Relaxed surfaces of ScHfC2 (R-3m)

Miller indices refer to the conventional cell with roughly a = 3.3 Å, c = 16.0 Å. A slab's termination, or an adsorbate's site, needn't be the most stable one. Unless it was free, the lattice is the bulk crystal's, which may come from another functional.

A (10-14) slab (14 C, 7 Hf and 7 Sc atoms), relaxed in r2SCAN:
28
Lattice="3.2918 0 0 0 6.5903 0 0 0 29.0272" pbc="T T F"
Sc 1.646 1.663 7.549
C 0 3.361 7.536
Hf 1.646 4.942 7.598
C 0 6.546 7.572
C 1.646 4.986 9.816
Hf 0 0.009 9.86
C 1.646 1.613 9.891
Sc 0 3.297 9.86
C 0 0.04 12.163
Hf 1.646 1.647 12.179
C 0 3.258 12.218
Sc 1.646 4.945 12.167
Sc 0 0 14.514
C 1.646 1.688 14.487
Hf 0 3.295 14.514
C 1.646 4.902 14.54
C 0 3.332 16.809
Hf 1.646 4.944 16.848
Sc 1.646 1.646 16.86
C 0 6.55 16.864
C 1.646 4.977 19.136
C 1.646 1.604 19.211
Sc 0 3.294 19.167
Hf 0 6.582 19.167
Hf 1.646 1.649 21.429
C 0 0.044 21.455
C 0 3.229 21.491
Sc 1.646 4.927 21.478
